Relaxed structures: Pnma Ru2Si(010) on F-43m InAs(110)

2 cells of Ru2Si(010) on 3 of InAs(110), with [001] along [1-1-2]; the film is strained by +1.0% and +0.2% in the plane and −0.9% along its normal. The learned potential PET-MAD placed the film on the substrate, for up to three pairs of terminations. DFT then relaxed up to 6 Å on each side of the interface, with the rest of the substrate held and the rest of the film rigid, and the same atoms of each slab alone.

The interface (33 As, 33 In, 48 Ru and 24 Si atoms), relaxed in r2SCAN+rVV10:
138
Lattice="4.3047 6.0877 0 -8.6093 6.0877 0 0 0 48" pbc="T T F"
As -2.147 1.722 7.065
As -6.452 7.81 7.065
As -2.147 7.81 7.065
In 0.003 0.433 7.797
In -4.302 6.521 7.797
In 0.003 6.521 7.797
In -2.143 3.034 9.376
In -6.447 9.122 9.376
In -2.143 9.122 9.376
As -4.296 4.554 9.499
As 0.009 4.554 9.499
As -4.296 10.642 9.499
As -2.148 1.553 11.592
As -6.453 7.641 11.592
As -2.148 7.641 11.592
In 0.003 0.021 11.651
In -4.301 6.109 11.651
In 0.003 6.109 11.651
In -2.152 3.044 13.768
In 2.152 3.044 13.768
As -4.305 4.566 13.768
As 0 4.566 13.768
In -2.152 9.132 13.768
As -4.305 10.653 13.768
In 0 0 15.92
As -2.152 1.522 15.92
In -4.305 6.088 15.92
In 0 6.088 15.92
As -6.457 7.61 15.92
As -2.152 7.61 15.92
In -2.152 3.044 18.073
In 2.152 3.044 18.073
As -4.305 4.566 18.073
As 0 4.566 18.073
In -2.152 9.132 18.073
As -4.305 10.653 18.073
In 0 0 20.225
As -2.152 1.522 20.225
In -4.305 6.088 20.225
In 0 6.088 20.225
As -6.457 7.61 20.225
As -2.152 7.61 20.225
In -2.152 3.044 22.377
In 2.152 3.044 22.377
As -4.305 4.566 22.377
As 0 4.566 22.377
In -2.152 9.132 22.377
As -4.305 10.653 22.377
In -0.001 0.026 24.505
As -2.148 1.551 24.548
In -4.321 6.096 24.499
In 0.026 6.106 24.498
As -6.451 7.611 24.545
As -2.15 7.573 24.502
As 0.05 4.499 26.577
In -2.162 9.091 26.637
As -4.279 10.669 26.619
In -2.192 3.103 26.689
As -4.365 4.605 26.652
In -6.374 9.08 26.732
In 0.63 5.502 28.875
In -4.858 5.759 28.945
As -2.551 1.983 29.063
As -2.052 8.051 29.091
In -4.183 11.596 29.063
As -6.294 8.678 29.462
Ru -0.154 7.63 30.544
Ru -6.708 6.341 30.829
Ru -2.861 6.545 30.828
Ru 2.382 6.518 30.826
Ru -2.12 3.274 31.019
Ru 0.98 3.897 30.988
Ru -2.054 9.494 31.013
Si 0.053 1.749 31.102
Si -0.827 5.344 31.133
Ru -4.866 10.084 31.119
Si -4.2 4.462 31.184
Si -4.832 7.734 31.199
Si -1.663 7.401 32.942
Si -2.608 10.938 32.943
Ru -0.096 0.321 32.996
Si -2.239 1.782 32.952
Si 2.466 4.595 32.972
Ru -4.691 5.988 32.966
Ru 0.521 5.97 32.951
Ru -6.417 8.15 32.97
Ru -3.646 8.681 33.045
Ru 0.02 9.092 32.979
Ru -0.285 3.159 33.141
Ru -2.188 5.036 33.108
Si 0.134 1.692 35.008
Ru -2.36 3.116 35.025
Ru 1.408 3.898 35.007
Si -4.229 4.685 34.953
Si -0.746 5.084 34.995
Ru -6.63 6.176 34.96
Ru 2.286 6.468 35.035
Ru -2.938 6.88 35.007
Si -5.068 8.135 34.996
Ru -2.033 9.489 35.002
Ru -4.51 10.568 34.975
Ru -0.203 7.518 35.11
Ru -0.005 0.308 36.981
Ru -0.361 3.045 37.009
Ru -4.31 3.352 36.981
Si 2.683 4.462 36.989
Ru -2.17 5.05 37.003
Ru 0.529 5.629 36.982
Ru -4.665 6.088 37.009
Si -1.622 7.506 36.989
Si 1.815 7.796 36.99
Ru -6.475 8.094 37.003
Ru -3.776 8.673 36.982
Si -2.49 10.84 36.99
Ru 2.273 6.422 38.918
Ru -0.171 7.531 38.918
Ru -2.032 9.466 38.918
Ru -4.476 10.574 38.918
Si 0.082 1.622 39.003
Ru -2.332 3.139 39
Ru 1.393 3.834 39
Si -4.222 4.665 39.003
Si -0.679 5.105 39
Ru -6.636 6.183 39
Ru -2.912 6.878 39
Si -4.984 8.149 39
Ru -2.17 5.015 40.848
Ru -6.474 8.059 40.848
Si -2.371 1.75 40.943
Ru -0.325 3.058 40.85
Si 2.686 4.337 40.943
Si -6.676 4.794 40.943
Ru -4.63 6.102 40.85
Si -1.619 7.38 40.943
Ru -0.139 0.212 40.962
Ru -4.443 3.255 40.962
Ru 0.574 5.787 40.961
Ru -3.731 8.83 40.961

The strained slab of Pnma Ru2Si(010) alone (48 Ru and 24 Si atoms), relaxed in r2SCAN+rVV10:
72
Lattice="4.3047 6.0877 0 -8.6093 6.0877 0 0 0 23.04" pbc="T T F"
Si -0.014 1.642 6.547
Si -4.319 4.685 6.547
Si -0.736 5.19 6.547
Si -5.041 8.233 6.547
Ru -2.234 3.203 6.56
Ru 1.357 3.717 6.559
Ru -6.539 6.246 6.56
Ru -2.948 6.761 6.559
Ru 2.217 6.451 6.658
Ru -0.221 7.571 6.658
Ru -2.088 9.495 6.658
Ru -4.526 10.614 6.658
Ru -0.031 0.302 8.52
Si -2.473 1.775 8.521
Ru -4.336 3.346 8.52
Si 2.624 4.416 8.52
Si -6.777 4.819 8.521
Ru 0.523 5.651 8.519
Si -1.68 7.46 8.52
Ru -3.781 8.695 8.519
Ru -0.332 3.067 8.584
Ru -2.184 5.013 8.584
Ru -4.637 6.11 8.584
Ru -6.489 8.057 8.584
Si 0.088 1.72 10.531
Ru -2.365 3.117 10.529
Ru 1.394 3.869 10.529
Si -4.217 4.764 10.531
Si -0.773 5.067 10.53
Ru -6.669 6.161 10.529
Ru 2.267 6.463 10.517
Ru -2.91 6.912 10.529
Ru -0.215 7.519 10.516
Si -5.078 8.111 10.53
Ru -2.037 9.507 10.517
Ru -4.519 10.562 10.516
Ru -0.014 0.312 12.501
Ru -0.37 3.048 12.529
Ru -4.319 3.355 12.501
Si 2.674 4.466 12.508
Ru -2.179 5.054 12.523
Ru 0.52 5.632 12.501
Ru -4.674 6.092 12.529
Si -1.631 7.51 12.508
Si 1.806 7.799 12.51
Ru -6.484 8.098 12.523
Ru -3.785 8.676 12.501
Si -2.499 10.843 12.51
Ru 2.264 6.425 14.437
Ru -0.18 7.534 14.438
Ru -2.041 9.469 14.437
Ru -4.485 10.578 14.438
Si 0.073 1.625 14.523
Ru -2.341 3.142 14.52
Ru 1.384 3.838 14.52
Si -4.231 4.669 14.523
Si -0.688 5.109 14.52
Ru -6.645 6.186 14.52
Ru -2.921 6.882 14.52
Si -4.993 8.152 14.52
Ru -0.334 3.062 16.37
Ru -2.179 5.019 16.368
Ru -4.639 6.105 16.37
Ru -6.483 8.063 16.368
Ru -0.148 0.215 16.481
Si -2.38 1.754 16.462
Ru -4.452 3.259 16.481
Si 2.677 4.34 16.463
Si -6.685 4.798 16.462
Ru 0.565 5.79 16.48
Si -1.628 7.384 16.463
Ru -3.74 8.834 16.48
